Relaxed crystal structures

K2PdBi2 (Cmmm), relaxed in r2SCAN+rVV10:
{"group": "Cmmm", "cell": {"a": 5.833, "b": 12.107, "c": 4.578}, "sites": [["K", "4i", 0, 0.3542, 0], ["Pd", "2a", 0, 0, 0], ["Bi", "4j", 0, 0.1276, 0.5]]}

K2PdBi2 (Cmcm), relaxed in r2SCAN+rVV10:
{"group": "Cmcm", "cell": {"a": 11.287, "b": 7.439, "c": 7.649}, "sites": [["K", "8g", 0.2719, 0.055, 0.25], ["Pd", "4c", 0, 0.9524, 0.25], ["Bi", "8f", 0, 0.2611, 0.035]]}

KZnBi (P4/nmm), relaxed in r2SCAN+rVV10:
{"group": "P4/nmm", "origin": 2, "cell": {"a": 4.718, "c": 8.072}, "sites": [["K", "2c", 0.25, 0.25, 0.6672], ["Zn", "2a", 0.75, 0.25, 0], ["Bi", "2c", 0.25, 0.25, 0.1997]]}

KHgBi (P-6m2), relaxed in r2SCAN+rVV10:
{"group": "P-6m2", "cell": {"a": 4.935, "c": 5.233}, "sites": [["K", "1a", 0, 0, 0], ["Hg", "1d", "1/3", "2/3", 0.5], ["Bi", "1f", "2/3", "1/3", 0.5]]}

KHgBi (P4/nmm), relaxed in r2SCAN+rVV10:
{"group": "P4/nmm", "origin": 2, "cell": {"a": 4.982, "c": 8.079}, "sites": [["K", "2c", 0.25, 0.25, 0.6811], ["Hg", "2a", 0.75, 0.25, 0], ["Bi", "2c", 0.25, 0.25, 0.2207]]}

K3Cd2Bi3 (Cmcm), relaxed in r2SCAN+rVV10:
{"group": "Cmcm", "cell": {"a": 5.219, "b": 12.289, "c": 17.038}, "sites": [["K", "8f", 0, 0.4167, 0.118], ["K", "4c", 0, 0.1215, 0.25], ["Cd", "8f", 0, 0.7121, 0.0988], ["Bi", "8f", 0, 0.1187, 0.0309], ["Bi", "4c", 0, 0.8215, 0.25]]}

K3Hg2Bi3 (Cmcm), relaxed in r2SCAN+rVV10:
{"group": "Cmcm", "cell": {"a": 5.208, "b": 12.155, "c": 17.169}, "sites": [["K", "8f", 0, 0.4113, 0.1167], ["K", "4c", 0, 0.123, 0.25], ["Hg", "8f", 0, 0.702, 0.1037], ["Bi", "8f", 0, 0.1207, 0.0277], ["Bi", "4c", 0, 0.8244, 0.25]]}

KHgBi (P-6m2), relaxed in LDA:
{"group": "P-6m2", "cell": {"a": 4.858, "c": 5.144}, "sites": [["K", "1a", 0, 0, 0], ["Hg", "1d", "1/3", "2/3", 0.5], ["Bi", "1f", "2/3", "1/3", 0.5]]}

KZnBi (P-6m2), relaxed in LDA:
{"group": "P-6m2", "cell": {"a": 4.562, "c": 5.224}, "sites": [["K", "1a", 0, 0, 0], ["Zn", "1d", "1/3", "2/3", 0.5], ["Bi", "1f", "2/3", "1/3", 0.5]]}

KHgBi (I41md), relaxed in LDA:
{"group": "I4_1md", "cell": {"a": 4.911, "c": 17.105}, "sites": [["K", "4a", 0, 0, 0], ["Hg", "4a", 0, 0, 0.5832], ["Bi", "4a", 0, 0, 0.4163]]}

K3In2Bi3 (Cmcm), relaxed in r2SCAN+rVV10:
{"group": "Cmcm", "cell": {"a": 4.917, "b": 13.933, "c": 16.699}, "sites": [["K", "8f", 0, 0.4373, 0.1111], ["K", "4c", 0, 0.1613, 0.25], ["In", "8f", 0, 0.7423, 0.0958], ["Bi", "8f", 0, 0.1269, 0.0482], ["Bi", "4c", 0, 0.8537, 0.25]]}

K3Tl2Bi3 (Cmcm), relaxed in r2SCAN+rVV10:
{"group": "Cmcm", "cell": {"a": 5.281, "b": 12.873, "c": 16.993}, "sites": [["K", "8f", 0, 0.428, 0.1117], ["K", "4c", 0, 0.1587, 0.25], ["Tl", "8f", 0, 0.7318, 0.0969], ["Bi", "8f", 0, 0.1174, 0.0462], ["Bi", "4c", 0, 0.8617, 0.25]]}

KHgBi (Pnma), relaxed in LDA:
{"group": "Pnma", "cell": {"a": 8.465, "b": 5.101, "c": 8.392}, "sites": [["K", "4c", -0.0051, 0.25, 0.6876], ["Hg", "4c", 0.1791, 0.25, 0.0921], ["Bi", "4c", 0.3218, 0.25, 0.4084]]}

KInBi2 (I4/mmm), relaxed in LDA:
{"group": "I4/mmm", "cell": {"a": 4.726, "c": 22.159}, "sites": [["K", "4e", 0, 0, 0.1211], ["In", "4d", 0, 0.5, 0.25], ["Bi", "4c", 0, 0.5, 0], ["Bi", "4e", 0, 0, 0.3373]]}

KHgBi (Pnma), relaxed in r2SCAN+rVV10:
{"group": "Pnma", "cell": {"a": 8.62, "b": 5.164, "c": 8.587}, "sites": [["K", "4c", 0.9946, 0.25, 0.6879], ["Hg", "4c", 0.1777, 0.25, 0.0914], ["Bi", "4c", 0.3181, 0.25, 0.407]]}
